Relaxed structures from a DFT study of the reaction P-O + HF → P-F + H-O of one molecule with one P-O bond in borophosphosilicate glass with three B and two P to 14 Si (modelled as Si28B6P4O75)

They can include metastable forms, forms that only their symmetry keeps from distorting, and reference structures, such as a clean host or a free molecule. Many lattices were held, and may come from another functional. Learned potentials proposed many of the starting structures, and made any amorphous part.

A cell of the film after the reaction (6 B, 1 F, 1 H, 75 O, 4 P and 28 Si atoms), relaxed in r2SCAN+rVV10:
115
Lattice="11.6022 -0.2262 0.2442 -0.2275 11.764 -0.137 0.246 -0.1383 11.7051" pbc="T T T"
O 1.409 8.867 0.031
Si 5.857 8.583 0.092
O 4.809 9.786 0.329
O 10.649 0.478 0.399
O 8.299 1.651 0.436
O 5.241 7.138 0.485
O 2.563 3.369 0.797
O 9.649 3.814 0.756
Si 10.275 5.298 0.791
O 8.164 10.914 0.799
H 4.071 4.415 0.946
O 7.171 8.786 1.018
Si 9.215 0.526 1.135
O 0.165 5.512 1.18
O 4.752 0.591 1.256
Si 4.21 10.793 1.425
P 1.9 9.118 1.475
O 2.572 10.541 1.467
O 4.702 4.727 1.618
B 7.89 9.814 1.551
O 7.106 5.737 1.67
Si 5.509 6.096 1.723
O 9.412 6.309 1.696
O 2.761 8.061 2.007
P 2.058 3.427 2.162
B 8.145 6.411 2.215
F 0.69 2.711 2.303
O 0.553 9.287 2.258
B 0.787 5.768 2.364
O 9.499 0.868 2.704
O 1.761 4.846 2.771
O 8.357 9.751 2.824
O 4.938 10.477 2.822
O 5.184 6.791 3.138
O 2.917 2.71 3.224
O 0.457 6.773 3.207
O 7.962 7.193 3.309
Si 0.126 8.327 3.539
Si 8.613 8.559 3.886
O 7.477 0.922 4.068
O 10.184 8.32 4.057
P 9.037 0.791 4.192
Si 4.558 10.255 4.372
O 5.164 2.03 4.462
O 2.969 10.493 4.498
Si 3.667 2.577 4.674
Si 4.959 7.181 4.665
O 9.455 2.189 4.793
O 0.943 8.843 4.8
O 9.318 11.44 4.842
O 4.943 8.784 4.854
Si 6.246 1.038 5.138
O 3.548 6.588 5.192
O 0.306 1.904 5.316
O 7.847 8.779 5.288
O 5.376 11.343 5.252
O 3.697 4.008 5.39
O 1.314 5.072 5.542
Si 1.828 9.959 5.519
O 2.874 1.499 5.568
O 6.19 6.683 5.621
Si 2.876 5.309 5.887
Si 10.557 2.456 5.976
O 10.699 4.067 5.986
B 11.608 5.067 6.049
O 1.015 11.275 6.005
Si 1.426 1.114 6.181
Si 7.383 7.575 6.267
O 11.197 6.346 6.363
O 6.812 1.638 6.527
O 8.713 6.612 6.498
O 2.557 9.168 6.718
P 10.059 7.09 7.152
O 10.291 8.522 7.216
O 10.097 2.012 7.447
O 2.979 5.438 7.487
O 1.294 1.7 7.677
O 6.935 8.14 7.698
Si 6.79 1.413 8.129
Si 3.083 9.447 8.2
O 4.537 8.829 8.444
O 3.05 11.053 8.4
O 5.643 0.341 8.486
O 10.017 6.379 8.559
O 8.18 0.827 8.691
Si 9.674 1.408 8.878
O 6.456 2.804 8.889
Si 2.245 5.339 8.921
O 0.908 6.224 8.946
Si 5.84 7.974 8.858
O 3.527 1.878 8.977
Si 1.948 2.24 9.052
O 5.495 6.41 9.09
Si 4.203 0.423 9.185
O 1.778 3.823 9.199
O 2.053 8.804 9.239
O 10.631 0.229 9.439
B 4.68 5.621 9.843
Si 11.105 6.509 9.769
O 9.709 2.589 10.003
O 3.333 5.888 9.976
O 6.481 8.511 10.235
O 1.202 1.498 10.277
O 11.254 8.013 10.334
Si 0.95 9.159 10.335
Si 6.191 3.279 10.422
O 5.148 4.489 10.424
O 0.543 10.695 10.352
Si 11.661 0.141 10.692
O 4.306 0.164 10.776
O 10.567 5.593 10.955
O 7.602 3.728 11.072
O 5.592 2.094 11.337
Si 8.943 2.902 11.407
B 4.96 0.954 11.688

A cell of the film with the gas or its products, at a minimum along the reaction's path (6 B, 1 F, 1 H, 75 O, 4 P and 28 Si atoms), relaxed in r2SCAN+rVV10:
115
Lattice="11.5217 0.0742 -0.0318 0.0749 11.6752 -0.374 -0.0308 -0.3733 11.58" pbc="T T T"
O 2.009 3.353 0.245
Si 8.52 8.125 0.218
O 6.272 11.187 0.178
O 3.744 10.486 0.265
Si 0.246 0.754 0.437
Si 7.185 0.789 0.37
Si 3.587 3.686 0.354
O 3.862 5.297 0.38
O 1.745 6.574 0.407
O 9.148 9.601 0.352
O 3.98 7.776 0.493
O 11.126 11.3 0.816
P 3.212 6.6 0.922
O 8.592 0.483 1.098
O 6.502 2.053 1.145
O 9.451 5.116 1.055
Si 5.008 10.913 1.151
Si 9.589 10.909 1.171
B 1.144 3.175 1.301
H 5.231 7.637 1.25
O 0.353 2.072 1.369
O 8.504 7.492 1.706
O 4.149 3.148 1.761
F 5.932 7.283 1.848
Si 5.279 2.095 2.21
O 4.589 0.637 2.29
O 1.134 4.098 2.303
Si 8.87 6.017 2.272
O 5.454 9.859 2.286
O 3.098 6.469 2.473
O 9.479 10.67 2.762
O 7.559 5.306 2.895
O 10.079 6.182 3.324
O 5.291 5.329 3.524
B 6.551 5.863 3.636
B 5.354 9.851 3.649
O 5.774 2.536 3.689
Si 3.793 5.78 3.802
Si 1.442 3.911 3.883
Si 10.282 10.98 4.127
O 11.359 0.389 4.174
O 1.533 2.334 4.184
O 2.898 4.519 4.216
O 4.206 10.338 4.218
O 6.375 9.409 4.426
O 6.803 6.853 4.527
O 0.332 4.69 4.748
O 10.973 9.633 4.713
Si 10.555 5.733 4.789
Si 0.952 1.109 5.049
O 3.659 6.875 5.028
O 6.889 0.921 5.148
P 5.749 2.01 5.159
Si 7.14 8.242 5.227
O 8.724 8.491 5.193
O 4.422 1.2 5.259
Si 3.757 11.467 5.262
O 2.113 0.082 5.471
O 9.338 4.923 5.462
O 9.212 -0.114 5.638
O 10.939 7.086 5.604
Si 10.253 8.549 5.683
Si 8.165 0.973 6.203
O 8.8 2.447 6.165
O 5.914 3.027 6.182
O 0.257 1.735 6.36
P 4.148 6.58 6.503
O 5.323 5.727 6.618
Si 9.162 3.92 6.719
O 6.766 8.28 6.812
O 4.086 11.02 6.767
O 4.398 7.997 7.117
O 2.876 6.011 7.231
O 10.372 9.063 7.209
O 1.731 3.664 7.405
O 10.631 3.914 7.443
Si 0.36 2.845 7.511
O 7.583 0.489 7.612
B 5.726 8.053 7.649
O 8.08 4.58 7.688
Si 2.714 4.678 8.174
O 10.895 -0.183 8.495
O 4.092 3.944 8.463
Si 10.239 10.045 8.458
O 6.031 10.709 8.54
Si 4.54 -0.238 8.607
O 4.765 1.362 8.575
Si 7.494 11.421 8.656
O 9.404 1.824 8.87
O 0.397 1.978 8.923
O 8.699 10.335 8.853
O 5.861 7.924 8.982
P 10.659 1.186 9.236
Si 4.954 2.82 9.222
Si 7.52 4.502 9.19
O 6.478 3.287 9.342
O 3.532 10.979 9.331
O 2.076 5.138 9.58
O 6.808 5.879 9.634
O 11.094 9.454 9.684
O 0.519 7.241 9.869
B 6.611 7.205 9.866
B 0.669 8.592 9.946
O 8.792 4.279 10.166
O 1.886 9.113 10.253
O 7.35 0.667 10.37
Si 1.009 5.867 10.526
Si 2.732 10.442 10.618
O 10.763 0.868 10.742
O 4.343 2.663 10.723
O 11.295 4.947 10.763
O 9.446 6.766 10.918
O 7.089 7.838 10.986
Si 9.723 5.171 11.106
O 1.651 -0.054 11.465

A cell of the film after the reaction (6 B, 1 F, 1 H, 75 O, 4 P and 28 Si atoms), relaxed in r2SCAN+rVV10:
115
Lattice="11.5217 0.0742 -0.0318 0.0749 11.6752 -0.374 -0.0308 -0.3733 11.58" pbc="T T T"
O 4.414 5.084 -0.126
O 2.179 3.495 0.246
Si 3.802 3.663 0.242
O 3.946 10.368 0.159
O 6.466 11.107 0.213
Si 7.313 0.749 0.347
H 4.37 5.989 0.258
Si 8.55 8.128 0.254
Si 0.438 0.719 0.425
O 9.286 9.55 0.406
O 1.689 6.533 0.557
O 4.028 7.515 0.749
O 11.281 11.284 0.812
O 8.764 0.472 0.995
O 6.632 1.998 1.137
O 9.311 5.083 1.116
Si 5.153 10.833 1.113
Si 9.733 10.91 1.142
O 0.601 2.049 1.32
B 1.316 3.213 1.265
P 2.708 7.373 1.354
F 1.971 8.713 1.566
O 4.275 3.134 1.703
O 8.313 7.48 1.723
O 4.7 0.574 2.217
Si 5.369 2.053 2.155
O 1.168 4.115 2.281
Si 8.716 6.01 2.3
O 5.541 9.769 2.278
O 9.569 10.73 2.736
O 2.696 6.788 2.785
O 7.357 5.354 2.897
O 9.921 6.193 3.35
O 5.086 5.759 3.38
O 5.841 2.516 3.641
B 6.411 6.011 3.636
B 5.385 9.867 3.636
Si 1.437 3.943 3.861
Si 3.601 5.996 3.909
O 4.208 10.384 4.112
Si 10.368 11.003 4.108
O 11.46 0.4 4.181
O 1.598 2.377 4.191
O 2.86 4.618 4.232
O 6.779 6.938 4.548
O 6.368 9.486 4.497
O 0.262 4.682 4.679
O 11.018 9.624 4.671
Si 10.496 5.731 4.777
O 6.968 0.932 5.135
Si 1.023 1.155 5.062
P 5.828 2.023 5.12
O 4.506 1.207 5.24
O 3.491 6.957 5.229
O 8.738 8.545 5.209
Si 3.825 11.481 5.227
Si 7.152 8.311 5.274
O 2.186 0.143 5.519
O 9.307 4.94 5.512
O 9.298 -0.1 5.618
O 10.935 7.087 5.559
Si 10.285 8.564 5.656
O 5.992 3.07 6.111
Si 8.239 0.969 6.192
O 8.858 2.445 6.193
O 0.296 1.796 6.347
O 5.284 5.74 6.593
P 4.123 6.619 6.633
O 4.215 10.943 6.686
Si 9.167 3.922 6.762
O 6.806 8.301 6.859
O 4.442 8.037 7.204
O 10.458 9.069 7.178
O 1.733 3.753 7.414
Si 0.389 2.892 7.514
O 10.637 3.933 7.479
O 2.934 6.066 7.485
O 7.68 0.454 7.597
O 8.07 4.541 7.739
B 5.772 8.081 7.706
Si 4.725 11.379 8.155
Si 2.729 4.657 8.303
O 4.89 1.299 8.44
Si 10.351 10.038 8.441
O 11.001 -0.188 8.478
O 4.066 3.836 8.543
O 6.135 10.649 8.499
Si 7.589 11.382 8.636
O 9.482 1.78 8.933
O 0.469 1.996 8.906
O 8.812 10.318 8.856
O 5.904 7.906 9.027
P 10.765 1.17 9.246
Si 4.978 2.7 9.239
Si 7.522 4.47 9.247
O 3.631 10.906 9.24
O 6.469 3.268 9.399
O 11.223 9.427 9.646
O 2.044 5.059 9.701
O 6.872 5.877 9.695
B 6.667 7.201 9.905
O 0.555 7.195 9.992
B 0.766 8.539 9.959
O 8.814 4.24 10.2
O 2.012 9.032 10.224
O 7.398 0.63 10.341
Si 2.884 10.363 10.556
O 10.944 0.829 10.737
O 4.352 2.296 10.686
Si 1.01 5.806 10.658
O 11.288 4.896 10.917
O 9.473 6.725 11.015
O 7.148 7.879 10.994
Si 9.702 5.122 11.189
O 1.827 -0.14 11.456

A cell of the film with the gas or its products, at a minimum along the reaction's path (6 B, 1 F, 1 H, 75 O, 4 P and 28 Si atoms), relaxed in r2SCAN+rVV10:
115
Lattice="11.6022 -0.2262 0.2442 -0.2275 11.764 -0.137 0.246 -0.1383 11.7051" pbc="T T T"
Si 5.844 8.534 0.078
O 8.307 1.529 0.244
O 10.704 0.488 0.337
O 4.834 9.766 0.318
O 5.234 7.103 0.544
O 9.786 3.604 0.629
O 8.283 10.829 0.768
O 2.515 3.309 0.85
Si 10.203 5.129 0.947
O 7.208 8.74 0.922
Si 9.25 0.488 1.032
O 0.131 5.445 1.221
O 4.727 0.546 1.304
P 1.938 9.015 1.351
Si 4.208 10.738 1.434
B 7.902 9.756 1.51
O 2.583 10.445 1.463
O 4.343 4.853 1.656
Si 5.349 6.116 1.828
O 6.877 5.53 1.851
O 2.786 7.95 1.889
P 3.015 4.087 1.97
O 0.537 9.095 2.033
O 9.249 5.755 2.075
B 0.873 5.82 2.307
B 7.98 6.135 2.388
O 9.392 0.972 2.594
O 2.071 5.189 2.584
O 8.237 9.701 2.827
O 4.967 10.383 2.81
O 3.349 3.232 3.238
O 0.433 6.75 3.202
O 5.049 6.837 3.22
O 7.824 7.14 3.289
Si 0.096 8.319 3.426
F -0.074 11.243 3.424
Si 8.552 8.477 3.836
O 10.133 8.267 3.897
O 7.426 0.938 4.072
P 8.979 0.889 4.084
H 10.687 11.177 4.146
Si 4.532 10.262 4.357
O 2.941 10.488 4.384
O 5.257 2.242 4.698
O 9.401 2.259 4.718
Si 3.741 2.792 4.748
O 0.864 8.905 4.694
O 9.339 11.523 4.688
Si 4.913 7.219 4.765
O 4.936 8.824 4.945
Si 6.24 1.077 5.206
O 0.241 1.931 5.211
O 5.285 11.414 5.21
O 2.815 1.588 5.281
O 3.514 6.618 5.3
O 7.902 8.706 5.296
Si 1.777 10.011 5.403
O 1.252 5.081 5.467
O 6.184 6.676 5.641
O 3.623 4.053 5.753
Si 10.507 2.459 5.928
Si 1.434 1.189 6.022
O 10.644 4.065 6.04
Si 2.751 5.4 6.013
O 1.053 11.349 5.962
B 11.564 5.059 6.084
Si 7.388 7.549 6.307
O 11.188 6.313 6.522
O 6.904 1.504 6.607
O 8.69 6.572 6.641
O 2.528 9.223 6.597
O 10.026 1.878 7.34
P 10.039 7.049 7.306
O 10.249 8.486 7.354
O 1.357 1.811 7.514
O 2.607 5.754 7.572
O 6.862 8.17 7.686
Si 2.98 9.357 8.119
Si 6.815 1.247 8.2
O 4.394 8.659 8.403
O 5.66 0.167 8.513
O 3.034 10.929 8.495
O 8.214 0.662 8.738
O 10.012 6.338 8.715
Si 9.691 1.307 8.807
Si 5.75 7.892 8.813
O 3.577 1.766 8.859
Si 2.019 2.212 8.933
O 6.468 2.627 8.97
O 5.485 6.303 8.991
O 1.828 8.691 9.019
O 1.921 3.785 9.148
Si 2.166 5.367 9.079
Si 4.211 0.318 9.201
O 10.696 0.178 9.372
O 0.786 6.061 9.496
B 4.703 5.544 9.817
O 9.719 2.553 9.86
O 3.376 5.851 10.026
Si 10.962 6.497 10.04
O 1.257 1.462 10.142
O 6.368 8.408 10.205
Si 0.928 9.122 10.27
O 0.594 10.672 10.331
O 5.204 4.437 10.408
Si 6.216 3.209 10.467
O 11.168 8.038 10.474
Si 11.723 0.119 10.632
O 4.311 0.185 10.805
O 7.652 3.678 11.063
Si 8.991 2.809 11.291
O 10.224 5.772 11.257
O 5.605 2.094 11.461
O 1.839 8.704 11.557
B 4.948 0.949 11.748

A cell of the film with the gas or its products, at a minimum along the reaction's path (6 B, 1 F, 1 H, 75 O, 4 P and 28 Si atoms), relaxed in r2SCAN+rVV10:
115
Lattice="11.6022 -0.2262 0.2442 -0.2275 11.764 -0.137 0.246 -0.1383 11.7051" pbc="T T T"
O 0.989 9.877 -0.03
B 4.796 1.031 0.218
Si 5.782 8.47 0.152
O 4.847 9.721 0.518
O 9.848 3.52 0.564
O 5.159 7.051 0.636
Si 9.24 0.323 0.695
O 8.126 10.757 0.698
O 2.452 3.376 0.826
O 7.195 8.617 0.934
Si 10.194 5.053 0.969
O 2.285 7.995 1.124
O 0.09 5.435 1.306
P 1.674 9.319 1.253
O 4.824 0.51 1.486
B 7.847 9.682 1.489
Si 4.249 10.713 1.624
O 2.625 10.487 1.67
O 4.341 4.778 1.784
O 6.816 5.471 1.939
Si 5.305 6.073 1.924
P 2.958 4.077 1.991
O 9.188 5.631 2.077
O 9.554 0.927 2.178
B 0.892 5.89 2.313
O 0.512 9.389 2.295
B 7.946 6.061 2.423
O 2.083 5.244 2.591
F 0.174 1.308 2.776
O 8.209 9.653 2.803
O 4.929 10.336 3.028
O 3.184 3.144 3.228
O 0.537 6.882 3.184
O 4.97 6.852 3.295
O 7.813 7.09 3.304
P 10.323 0.847 3.507
Si 0.073 8.389 3.523
Si 8.526 8.44 3.831
O 10.095 8.19 3.898
O 9.951 11.405 4.176
O 7.451 0.715 4.309
O 9.936 2.17 4.256
H 8.08 0.006 4.523
O 5.27 2.125 4.488
Si 4.499 10.204 4.576
O 2.897 10.29 4.628
Si 3.777 2.695 4.674
Si 4.962 7.175 4.875
O 0.696 8.958 4.876
O 4.982 8.771 5.124
Si 6.185 1.02 5.252
O 2.919 1.48 5.301
O 7.91 8.684 5.313
O 0.427 2.058 5.363
O 1.351 5.107 5.449
O 5.157 11.398 5.434
O 3.604 6.569 5.492
O 10.7 4.213 5.646
Si 1.682 9.961 5.642
Si 10.631 2.601 5.69
O 3.706 3.967 5.675
B 0.049 5.357 5.719
O 6.276 6.613 5.669
Si 1.56 1.214 6.131
Si 2.839 5.28 6.069
O 1.04 11.391 6.065
Si 7.461 7.507 6.345
O 11.293 6.317 6.566
O 8.79 6.555 6.63
O 6.566 1.669 6.684
O 2.264 9.145 6.906
O 9.882 2.21 7.055
P 10.118 7.022 7.34
O 10.308 8.46 7.435
O 1.596 1.887 7.59
O 2.665 5.438 7.651
O 6.956 8.053 7.771
Si 6.753 1.326 8.239
O 4.436 8.458 8.271
Si 3.033 9.229 8.308
O 8.256 0.842 8.529
Si 9.667 1.605 8.538
O 5.8 0.112 8.708
O 10.072 6.273 8.727
O 3.213 10.794 8.662
Si 5.783 7.78 8.845
O 10.77 0.516 8.945
O 3.702 1.655 9.051
Si 2.158 2.126 9.084
O 6.426 2.641 9.117
O 5.582 6.19 9.1
Si 2.228 5.232 9.191
Si 4.345 0.209 9.384
O 0.338 10.529 9.402
O 2.034 3.664 9.467
O 0.82 5.932 9.497
O 2.106 8.569 9.457
O 9.685 2.782 9.672
B 4.744 5.496 9.937
O 1.31 1.232 10.13
O 3.424 5.853 10.071
Si 11.018 6.397 10.064
Si 11.66 0.006 10.187
Si 0.826 9.224 10.181
O 6.224 8.399 10.264
O 11.24 7.927 10.51
Si 6.216 3.191 10.625
O 5.188 4.41 10.609
O 4.433 0.093 10.989
Si 9.04 2.823 11.172
O 7.672 3.677 11.16
O 10.243 5.711 11.281
O 10.85 -0.089 11.591
O 8.648 1.304 11.609
O 5.649 2.065 11.632

A cell of the film after the reaction (6 B, 1 F, 1 H, 75 O, 4 P and 28 Si atoms), relaxed in r2SCAN+rVV10:
115
Lattice="11.6022 -0.2262 0.2442 -0.2275 11.764 -0.137 0.246 -0.1383 11.7051" pbc="T T T"
O 0.996 9.873 -0.036
B 4.808 1.024 0.212
Si 5.781 8.466 0.159
O 4.839 9.714 0.516
O 9.841 3.526 0.574
O 5.16 7.046 0.643
Si 9.234 0.322 0.699
O 8.1 10.771 0.72
O 2.452 3.387 0.822
Si 10.193 5.058 0.973
O 7.189 8.623 0.95
O 2.287 7.995 1.126
O 0.09 5.435 1.309
P 1.674 9.319 1.251
O 4.826 0.507 1.482
B 7.829 9.694 1.51
Si 4.247 10.711 1.622
O 2.622 10.489 1.671
O 4.342 4.774 1.8
O 6.818 5.472 1.949
Si 5.305 6.071 1.933
P 2.955 4.078 1.995
O 9.19 5.647 2.079
O 9.566 0.935 2.173
B 0.889 5.892 2.317
O 0.509 9.388 2.288
B 7.946 6.069 2.429
O 2.081 5.246 2.597
F 0.191 1.37 2.752
O 8.189 9.667 2.826
O 4.931 10.334 3.024
O 3.169 3.136 3.227
O 0.531 6.885 3.185
O 4.966 6.854 3.301
O 7.811 7.097 3.31
P 10.353 0.85 3.493
Si 0.07 8.395 3.521
Si 8.523 8.445 3.842
O 10.093 8.2 3.899
O 10.028 11.385 4.132
O 7.451 0.72 4.29
O 9.936 2.15 4.267
H 8.022 -0.047 4.458
O 5.269 2.129 4.477
Si 4.504 10.206 4.575
O 2.903 10.293 4.629
Si 3.776 2.697 4.672
Si 4.962 7.178 4.88
O 0.702 8.959 4.872
O 4.988 8.774 5.126
Si 6.189 1.027 5.239
O 2.927 1.483 5.314
O 7.912 8.684 5.326
O 0.436 2.06 5.363
O 1.354 5.106 5.45
O 5.169 11.401 5.426
O 3.603 6.577 5.502
O 10.704 4.208 5.636
Si 1.687 9.961 5.64
Si 10.637 2.596 5.691
O 3.714 3.977 5.664
B 0.051 5.351 5.718
O 6.275 6.611 5.67
Si 1.564 1.212 6.137
Si 2.842 5.282 6.069
O 1.044 11.389 6.065
Si 7.461 7.499 6.35
O 11.293 6.307 6.573
O 8.792 6.548 6.625
O 6.576 1.683 6.667
O 2.271 9.144 6.902
O 9.896 2.214 7.062
P 10.117 7.014 7.342
O 10.311 8.451 7.438
O 1.588 1.877 7.6
O 2.67 5.423 7.653
O 6.96 8.034 7.78
Si 6.747 1.347 8.226
O 4.444 8.46 8.275
Si 3.038 9.229 8.306
O 8.248 0.871 8.534
Si 9.67 1.611 8.543
O 5.793 0.128 8.682
O 10.062 6.269 8.73
O 3.216 10.793 8.659
O 10.756 0.505 8.949
Si 5.784 7.771 8.852
O 3.689 1.654 9.069
Si 2.143 2.121 9.095
O 6.406 2.659 9.103
O 5.572 6.183 9.105
Si 2.222 5.226 9.192
Si 4.347 0.211 9.378
O 0.344 10.526 9.395
O 2.017 3.661 9.473
O 0.816 5.933 9.485
O 2.11 8.566 9.452
O 9.703 2.787 9.68
B 4.736 5.491 9.945
O 1.29 1.232 10.14
O 3.415 5.845 10.077
Si 11.015 6.396 10.061
Si 11.649 -0.005 10.188
Si 0.83 9.22 10.175
O 6.231 8.387 10.272
O 11.243 7.925 10.504
Si 6.214 3.194 10.62
O 5.183 4.411 10.624
O 4.454 0.082 10.981
O 7.673 3.676 11.147
Si 9.043 2.827 11.174
O 10.245 5.712 11.282
O 10.834 -0.119 11.588
O 8.652 1.307 11.607
O 5.657 2.06 11.626

A cell of the film with the gas or its products, at a minimum along the reaction's path (6 B, 1 F, 1 H, 75 O, 4 P and 28 Si atoms), relaxed in r2SCAN+rVV10:
115
Lattice="11.6022 -0.2262 0.2442 -0.2275 11.764 -0.137 0.246 -0.1383 11.7051" pbc="T T T"
O 1.016 9.841 0.028
O 8.402 1.527 0.17
Si 5.8 8.489 0.156
O 4.82 9.721 0.47
O 5.171 7.061 0.609
O 2.547 3.496 0.696
O 9.714 3.651 0.771
O 8.061 10.809 0.782
Si 9.21 0.37 0.936
Si 10.28 5.157 0.907
O 7.167 8.642 1.02
O 2.361 8.008 1.209
O 4.838 0.536 1.331
O 0.152 5.442 1.315
P 1.717 9.318 1.306
B 7.858 9.696 1.543
Si 4.269 10.757 1.559
O 2.648 10.518 1.697
O 4.45 4.757 1.835
O 9.285 6.043 1.808
P 3.032 4.095 1.925
O 6.931 5.561 1.855
Si 5.387 6.085 1.891
B 0.961 5.886 2.317
B 8.036 6.224 2.318
O 0.542 9.375 2.33
O 9.468 0.825 2.503
O 2.164 5.246 2.575
O 8.35 9.638 2.809
O 4.992 10.435 2.957
O 3.172 3.056 3.096
O 0.586 6.852 3.208
O 5.062 6.875 3.255
O 7.891 7.098 3.348
Si 0.149 8.362 3.563
Si 8.612 8.447 3.878
P 9.086 0.799 4.011
O 10.181 8.204 4.026
O 7.529 0.891 4.066
O 5.247 2.083 4.399
Si 4.631 10.271 4.524
O 9.524 2.195 4.577
Si 3.767 2.699 4.571
O 9.451 11.443 4.622
O 3.043 10.418 4.689
Si 5.003 7.215 4.827
O 0.885 8.934 4.85
O 5.061 8.815 5.041
Si 6.3 1.109 5.145
O 0.292 1.915 5.245
O 2.858 1.59 5.311
O 7.93 8.703 5.32
O 5.414 11.435 5.323
O 3.816 4.052 5.446
O 3.606 6.646 5.405
O 1.4 5.074 5.489
Si 1.806 9.976 5.636
O 10.754 4.137 5.699
B 0.087 5.308 5.728
O 6.272 6.642 5.675
Si 10.568 2.536 5.801
Si 2.931 5.301 5.975
H 8.728 11.09 5.969
O 1.081 11.371 6.032
Si 1.484 1.21 6.082
Si 7.473 7.525 6.339
O 6.791 1.829 6.507
O 11.302 6.302 6.482
O 8.803 6.56 6.57
F 8.155 11.156 6.745
O 2.351 9.129 6.894
O 10.007 2.214 7.27
P 10.141 7.037 7.25
O 10.358 8.473 7.31
O 1.42 1.871 7.554
O 2.935 5.335 7.574
O 7.001 8.05 7.78
Si 6.706 1.591 8.109
O 4.521 8.609 8.336
Si 3.088 9.323 8.303
O 5.678 0.388 8.412
O 3.186 10.919 8.509
Si 9.651 1.64 8.733
O 10.078 6.329 8.657
O 8.108 1.232 8.781
O 6.195 2.912 8.91
Si 5.835 7.84 8.869
Si 1.97 2.184 9.048
Si 2.273 5.255 9.043
O 3.525 1.756 9.06
O 0.934 6.131 9.1
O 5.543 6.268 9.118
Si 4.297 0.351 9.228
O 10.521 0.362 9.156
O 1.834 3.744 9.355
O 2.176 8.707 9.483
O 0.31 10.596 9.566
O 9.898 2.75 9.912
Si 11.134 6.422 9.906
B 4.73 5.559 9.962
O 3.387 5.83 10.049
O 1.124 1.354 10.143
Si 0.862 9.258 10.222
O 6.342 8.419 10.286
Si 11.54 0.033 10.36
Si 6.199 3.279 10.5
O 11.313 7.915 10.484
O 5.227 4.531 10.691
O 4.528 0.093 10.806
O 7.692 3.662 11
O 10.538 5.55 11.095
Si 9.053 2.857 11.304
O 5.684 2.08 11.456
O 10.841 -0.017 11.838
B 5.095 0.9 11.756

A cell of the film after the reaction (6 B, 1 F, 1 H, 75 O, 4 P and 28 Si atoms), relaxed in r2SCAN+rVV10:
115
Lattice="11.6022 -0.2262 0.2442 -0.2275 11.764 -0.137 0.246 -0.1383 11.7051" pbc="T T T"
O 0.87 9.917 -0.052
B 4.719 1.066 0.183
Si 5.695 8.554 0.161
O 8.632 1.405 0.512
O 2.469 3.665 0.647
O 5.051 7.141 0.636
O 4.794 9.809 0.584
O 8.311 10.643 0.715
Si 9.589 0.117 0.799
O 7.121 8.634 0.927
O 9.788 3.692 0.98
Si 10.245 5.236 0.963
O 2.167 8.037 1.096
P 1.557 9.362 1.236
O 0.123 5.653 1.322
O 4.652 0.587 1.464
B 7.862 9.644 1.495
O 2.519 10.516 1.674
Si 4.134 10.793 1.654
O 6.855 5.623 1.818
O 9.208 6.117 1.823
P 2.961 4.204 1.899
O 4.388 4.838 1.859
Si 5.32 6.162 1.902
O 10.585 0.272 2.028
B 0.935 6.025 2.343
B 7.955 6.255 2.33
O 0.416 9.417 2.3
O 2.111 5.335 2.599
O 8.125 9.611 2.837
H 10.324 0.067 2.957
O 3.114 3.115 3.018
O 4.82 10.503 3.08
O 5.027 6.938 3.286
O 0.581 6.952 3.287
O 7.787 7.063 3.412
Si 0.028 8.444 3.567
Si 8.479 8.445 3.89
O 10.053 8.215 3.957
O 9.559 11.524 4.256
O 5.127 2.049 4.416
O 7.387 0.702 4.506
Si 3.637 2.684 4.489
Si 4.424 10.258 4.62
O 2.831 10.327 4.703
Si 4.936 7.224 4.87
O 0.624 9.045 4.915
O 2.673 1.52 5.046
P 8.803 0.55 5.11
O 4.936 8.822 5.117
Si 6.008 1.084 5.35
O 0.119 1.946 5.358
O 9.177 2.026 5.433
O 10.681 4.214 5.439
O 3.553 6.584 5.399
O 7.871 8.71 5.37
O 3.672 3.966 5.465
O 1.325 5.074 5.487
O 5.072 11.434 5.534
O 6.203 6.669 5.738
Si 1.623 9.992 5.719
B 11.614 5.137 5.849
Si 1.418 1.25 6.027
Si 10.544 2.719 6.027
Si 2.854 5.262 5.991
O 0.993 11.43 6.131
O 11.226 6.334 6.402
Si 7.429 7.525 6.391
F 8.536 -0.117 6.48
O 8.738 6.533 6.631
O 6.424 1.835 6.712
O 2.197 9.149 6.971
P 10.101 7 7.274
O 1.639 2.041 7.408
O 10.273 8.438 7.397
O 10.373 2.872 7.623
O 2.877 5.328 7.586
O 6.99 8.076 7.837
O 4.418 8.254 8.151
Si 6.774 1.636 8.283
Si 3.117 9.184 8.291
O 8.343 1.464 8.53
O 3.547 10.714 8.527
O 10.165 6.206 8.63
O 10.77 0.523 8.715
O 6.018 0.309 8.82
O 3.731 1.573 8.841
Si 9.869 1.866 8.792
Si 2.205 2.101 8.92
Si 5.785 7.764 8.863
O 6.289 2.912 9.142
Si 2.375 5.165 9.113
O 5.72 6.184 9.206
O 0.431 10.455 9.197
Si 4.481 0.223 9.312
O 0.981 5.936 9.292
O 2.138 3.61 9.423
O 2.266 8.643 9.554
Si 11.676 -0.073 9.922
O 1.331 1.154 9.891
Si 11.163 6.328 9.93
B 4.875 5.511 10.054
O 3.531 5.77 10.052
Si 0.876 9.224 10.127
O 10.035 2.594 10.221
O 6.06 8.519 10.263
O 11.348 7.859 10.395
Si 6.277 3.249 10.733
O 4.4 0.135 10.922
O 5.386 4.567 10.885
O 10.446 5.551 11.123
O 10.769 -0.227 11.215
O 7.784 3.47 11.262
O 5.619 2.077 11.62
Si 9.172 2.721 11.602
